Relaxed structures from a DFT study of the aqueous cleavage of the Si-N bond of Si(NHSiH3)(OSiH3)(OH)-NHSiH3 (a cluster model of silicon oxynitride) by HF2⁻; 3 further explicit waters

They can include metastable forms and fragments. Learned potentials proposed many of the starting structures.

The reactants' complex (2 F, 19 H, 2 N, 5 O and 4 Si atoms, charge -1, singlet), relaxed in B3LYP-D4 in a continuum of water:
32
pbc="F F F"
O -1.841 -0.728 -0.499
Si -0.248 -0.656 -0.822
N 0.641 -1.464 0.423
Si 2.385 -1.487 0.475
O -0.054 -1.386 -2.279
Si 0.653 -2.619 -3.101
N 0.428 0.899 -1.008
Si 1.053 1.608 -2.454
F -1.755 3.359 0.952
F 0.366 2.622 1.392
O -2.389 0.046 3.529
O 0.199 0.324 2.763
O -3.105 1.01 1.049
H -2.282 -0.055 0.098
H 0.193 -2.294 0.816
H 2.972 -1.661 -0.88
H 2.803 -2.619 1.335
H 2.914 -0.22 1.033
H 1.097 -3.676 -2.159
H -0.337 -3.184 -4.048
H 1.822 -2.109 -3.856
H 0.459 1.498 -0.174
H 1.526 2.974 -2.119
H 2.191 0.832 -3.013
H 0.03 1.709 -3.529
H -0.729 3.021 1.166
H -1.422 0.153 3.321
H -2.557 0.645 4.271
H 0.306 -0.325 2.035
H 0.279 1.198 2.312
H -2.661 1.886 0.998
H -2.937 0.699 1.972

The products' complex (2 F, 19 H, 2 N, 5 O and 4 Si atoms, charge -1, singlet), relaxed in B3LYP-D4 in a continuum of water:
32
pbc="F F F"
O -0.287 0.33 0.822
Si -0.137 -1.242 0.245
N 0.673 -2.501 1.11
Si 2.342 -2.919 1.008
O -0.837 -1.506 -1.255
Si -0.301 -1.293 -2.791
N 1.886 2.028 0.535
Si 1.552 3.181 -0.728
F -1.64 -1.646 1.01
F 1.391 -0.842 -0.519
O -3.87 -0.064 0.637
O -2.148 1.797 -0.627
O -2.062 1.062 2.803
H 0.513 0.919 0.714
H 0.105 -3.054 1.748
H 3.262 -1.829 1.429
H 2.771 -3.362 -0.344
H 2.56 -4.062 1.937
H -1.428 -1.637 -3.695
H 0.092 0.114 -3.052
H 0.842 -2.183 -3.115
H 2.104 2.419 1.453
H 2.718 4.021 -1.12
H 1.1 2.428 -1.92
H 0.475 4.077 -0.243
H 2.584 1.314 0.315
H -3.153 -0.72 0.755
H -3.434 0.636 0.105
H -1.443 1.297 -0.153
H -1.979 1.634 -1.566
H -2.882 0.808 2.344
H -1.367 0.797 2.155

An intermediate (2 F, 19 H, 2 N, 5 O and 4 Si atoms, charge -1, singlet), relaxed in B3LYP-D4 in a continuum of water:
32
pbc="F F F"
O 0.418 -0.445 -1.548
Si 0.957 0.148 -0.043
N 0.041 -0.308 1.396
Si -0.839 0.863 2.33
O -0.015 1.594 -0.212
Si -1.027 2.345 -1.233
N 2.413 1.091 0.041
Si 2.515 2.806 -0.034
F 1.927 -1.336 0.14
F -1.291 -4.235 0.728
O 1.28 -3.95 -0.313
O -2.052 -1.987 0.553
O -2.112 -1.319 -2.054
H 0.874 -1.257 -1.813
H 0.474 -1.046 1.954
H -0.083 2.096 2.662
H -2.118 1.254 1.688
H -1.181 0.199 3.62
H -1.291 3.715 -0.721
H -2.332 1.637 -1.343
H -0.466 2.464 -2.606
H 3.288 0.586 0.167
H 1.833 3.516 1.079
H 2.001 3.392 -1.301
H 3.962 3.157 0.049
H -1.213 -0.916 -1.945
H 1.484 -3.009 -0.132
H -2.191 -1.77 -0.41
H -1.634 -3.241 0.65
H -1.303 -1.386 0.835
H -2.704 -0.576 -2.243
H 0.385 -4.085 0.057

An intermediate (2 F, 19 H, 2 N, 5 O and 4 Si atoms, charge -1, singlet), relaxed in B3LYP-D4 in a continuum of water:
32
pbc="F F F"
O 1.749 0.558 -0.662
Si 0.394 -0.372 -0.859
N 0.239 -1.985 -0.26
Si 0.59 -3.436 -1.133
O -0.901 0.397 -1.614
Si -1.703 0.105 -3.025
N -0.383 0.326 0.867
Si -2.166 0.299 0.999
F 0.975 -0.996 -2.354
F 1.253 2.628 0.868
O 1.226 -0.797 3.072
O -0.469 3.327 -1.049
O 2.338 1.711 3.031
H 1.672 1.341 -0.06
H -0.065 -2.135 0.699
H 0.285 -4.566 -0.214
H 2.014 -3.563 -1.539
H -0.241 -3.609 -2.351
H -0.921 0.562 -4.2
H -2.97 0.873 -2.965
H -2.013 -1.337 -3.169
H 0.068 -0.173 1.657
H -2.714 1.52 0.382
H -2.514 0.272 2.44
H -2.687 -0.922 0.351
H -0.036 1.297 0.975
H 1.868 -1.392 2.656
H 1.676 0.085 3.1
H -0.722 2.427 -1.323
H 0.185 3.168 -0.325
H 2.057 2.26 3.778
H 1.917 2.126 2.224
